Relaxed surfaces of Y2O2CN2 (Immm)

Miller indices refer to the conventional cell with roughly a = 3.5 Å, b = 4.2 Å, c = 15.3 Å. A slab's termination, or an adsorbate's site, needn't be the most stable one. Unless it was free, the lattice is the bulk crystal's, which may come from another functional.

A (011) slab (4 C, 8 N, 8 O and 8 Y atoms), relaxed in r2SCAN:
28
Lattice="3.6149 0 0 1.8074 8.0216 0 0 0 29.7049" pbc="T T F"
O 3.615 4.947 7.724
Y 1.807 3.788 8.099
N 3.615 2.157 8.32
C 3.615 0.983 8.667
N 1.807 7.831 9.019
Y 3.615 6.329 9.446
O 1.807 4.97 9.892
O 3.615 6.226 11.707
Y 1.807 4.891 12.116
N 3.615 3.375 12.53
C 3.615 2.19 12.832
N 3.615 1.004 13.132
Y 3.615 7.51 13.539
O 1.807 6.175 13.932
O 3.615 7.383 15.773
Y 1.807 6.048 16.166
N 3.615 4.532 16.573
C 3.615 3.347 16.873
N 3.615 2.161 17.174
Y 1.807 0.645 17.589
O 1.807 7.332 17.998
O 1.807 0.566 19.813
Y 1.807 7.229 20.259
N 3.615 5.727 20.686
C 3.615 4.553 21.038
N 3.615 3.379 21.385
Y 1.807 1.748 21.605
O 3.615 0.589 21.981

A (010) slab (5 C, 10 N, 10 O and 10 Y atoms), relaxed in r2SCAN:
35
Lattice="3.6149 0 0 0 15.4796 0 0 0 23.7294" pbc="T T F"
C 0 0 7.446
N 0 1.226 7.449
N 0 14.253 7.449
Y 1.807 2.86 7.715
O 0 4.078 7.685
O 0 11.402 7.685
Y 1.807 12.62 7.715
Y 0 4.941 9.719
N 1.807 6.516 9.737
C 1.807 7.74 9.738
N 1.807 8.964 9.737
Y 0 10.538 9.719
O 1.807 3.512 9.763
O 1.807 11.967 9.763
C 0 0 11.865
N 0 1.224 11.865
Y 1.807 2.81 11.865
O 0 4.203 11.865
O 0 11.276 11.865
Y 1.807 12.67 11.865
N 0 14.256 11.865
O 1.807 3.512 13.967
Y 0 4.941 14.01
N 1.807 6.516 13.992
C 1.807 7.74 13.991
N 1.807 8.964 13.992
Y 0 10.538 14.01
O 1.807 11.967 13.967
Y 1.807 2.86 16.015
O 0 4.078 16.045
O 0 11.402 16.045
Y 1.807 12.62 16.015
C 0 0 16.283
N 0 1.226 16.28
N 0 14.253 16.28

A (103) slab (4 C, 8 N, 8 O and 8 Y atoms), relaxed in r2SCAN:
28
Lattice="4.2147 0 0 -2.1073 9.4502 0 0 0 25.5862" pbc="T T F"
O 2.107 8.708 7.789
N 2.107 2.149 8.005
Y 0 9.369 8.242
C 2.107 3.244 8.5
Y 2.107 6.654 8.625
N 2.107 4.375 9.023
O 0 7.182 8.972
N 2.107 0.133 10.596
O 2.107 6.735 10.821
C 2.107 1.158 11.263
Y 0 7.301 11.26
Y 2.107 4.5 11.412
N 2.107 2.171 11.948
O 0 5.115 11.871
N 0 7.512 13.639
O 2.107 4.568 13.715
Y 0 5.183 14.174
Y 2.107 2.382 14.326
C 0 8.526 14.323
O 0 2.948 14.766
N 2.107 0.1 14.99
O 2.107 2.501 16.614
N 0 5.308 16.563
Y 0 3.029 16.961
C 0 6.44 17.086
Y 2.107 0.314 17.344
N 0 7.534 17.582
O 0 0.976 17.797
